Relaxed surfaces of BaNa2Bi3TcO13 (P-3)

Miller indices refer to the conventional cell with roughly a = 5.6 Å, c = 23.3 Å. A slab's termination, or an adsorbate's site, needn't be the most stable one. Unless it was free, the lattice is the bulk crystal's, which may come from another functional.

A (0001) slab (2 Ba, 6 Bi, 4 Na, 26 O and 2 Tc atoms), relaxed in r2SCAN+rVV10:
40
Lattice="5.6487 0 0 -2.8243 4.8919 0 0 0 39.5892" pbc="T T F"
O 2.824 1.631 8.051
Tc 2.824 1.631 9.728
O 1.882 0.3 10.299
O 4.448 1.479 10.299
O 2.144 3.112 10.299
Na 0 3.261 11.104
Na 0 0 11.831
O 1.023 1.876 12.966
O -1.712 3.068 12.966
O 0.688 4.84 12.966
Bi 2.824 1.631 14.063
Bi 0 3.261 14.235
O 2.168 0.038 15.327
O 4.532 1.859 15.327
O 1.773 2.996 15.327
Ba 0 0 16.966
O 1.078 1.872 18.616
O -1.742 3.023 18.616
O 0.664 4.889 18.616
Bi 2.824 1.631 19.79
Bi 0 3.261 19.8
O 2.16 0.003 20.973
O 4.566 1.869 20.973
O 1.747 3.02 20.973
Ba 0 0 22.623
O 1.051 1.896 24.262
O -1.708 3.033 24.262
O 0.657 4.854 24.262
Bi 2.824 1.631 25.355
Bi 0 3.261 25.526
O 2.136 0.051 26.624
O 4.536 1.824 26.624
O 1.801 3.016 26.624
Na 0 0 27.759
Na 2.824 1.631 28.485
O 0.681 1.78 29.291
O -1.623 3.413 29.291
O 0.943 4.591 29.291
Tc 0 3.261 29.861
O 0 3.261 31.538

A (0001) slab (4 Ba, 12 Bi, 8 Na, 52 O and 4 Tc atoms), relaxed in r2SCAN+rVV10 with the first 42 atoms held:
80
Lattice="5.6487 0 0 -2.8243 4.8919 0 0 0 62.9487" pbc="T T F"
Bi 2.824 1.631 19.79
Bi 0 3.261 19.799
O 2.149 0.003 20.995
O 4.572 1.86 20.995
O 1.752 3.03 20.995
Ba 0 0 22.644
O 1.042 1.873 24.3
O -1.723 3.053 24.3
O 0.681 4.858 24.3
Bi 2.824 1.631 25.423
Bi 0 3.261 25.571
O 2.155 0.048 26.707
O 4.53 1.842 26.707
O 1.789 3.002 26.707
Na 0 0 27.736
Na 2.824 1.631 28.748
O 0.527 1.729 29.387
O -1.59 3.571 29.387
O 1.063 4.484 29.387
Tc 0 3.261 29.977
O 2.824 1.631 31.26
O 0 3.261 31.689
Tc 2.824 1.631 32.971
O 1.761 0.408 33.562
O 4.414 1.321 33.562
O 2.297 3.163 33.562
Na 0 3.261 34.201
Na 0 0 35.212
O 1.036 1.89 36.242
O -1.705 3.05 36.242
O 0.67 4.844 36.242
Bi 2.824 1.631 37.378
Bi 0 3.261 37.526
O 2.143 0.034 38.649
O 4.547 1.839 38.649
O 1.782 3.019 38.649
Ba 0 0 40.305
O 1.072 1.862 41.954
O -1.748 3.032 41.954
O 0.675 4.889 41.954
Bi 2.824 1.631 43.15
Bi 0 3.261 43.159
O 2.824 1.631 8.066
Tc 2.824 1.631 9.742
O 1.881 0.3 10.312
O 4.448 1.479 10.312
O 2.144 3.113 10.312
Na 0 3.261 11.117
Na 0 0 11.844
O 1.023 1.876 12.978
O -1.711 3.068 12.978
O 0.688 4.84 12.978
Bi 2.824 1.631 14.074
Bi 0 3.261 14.247
O 2.168 0.038 15.339
O 4.532 1.859 15.339
O 1.773 2.995 15.339
Ba 0 0 16.977
O 1.082 1.879 18.615
O -1.738 3.015 18.615
O 0.656 4.889 18.615
O 2.168 0.003 44.333
O 4.562 1.876 44.333
O 1.742 3.013 44.333
Ba 0 0 45.972
O 1.051 1.897 47.61
O -1.707 3.033 47.61
O 0.656 4.854 47.61
Bi 2.824 1.631 48.702
Bi 0 3.261 48.875
O 2.136 0.052 49.971
O 4.536 1.824 49.971
O 1.801 3.016 49.971
Na 0 0 51.104
Na 2.824 1.631 51.831
O 0.68 1.779 52.637
O -1.624 3.413 52.637
O 0.943 4.592 52.637
Tc 0 3.261 53.207
O 0 3.261 54.883
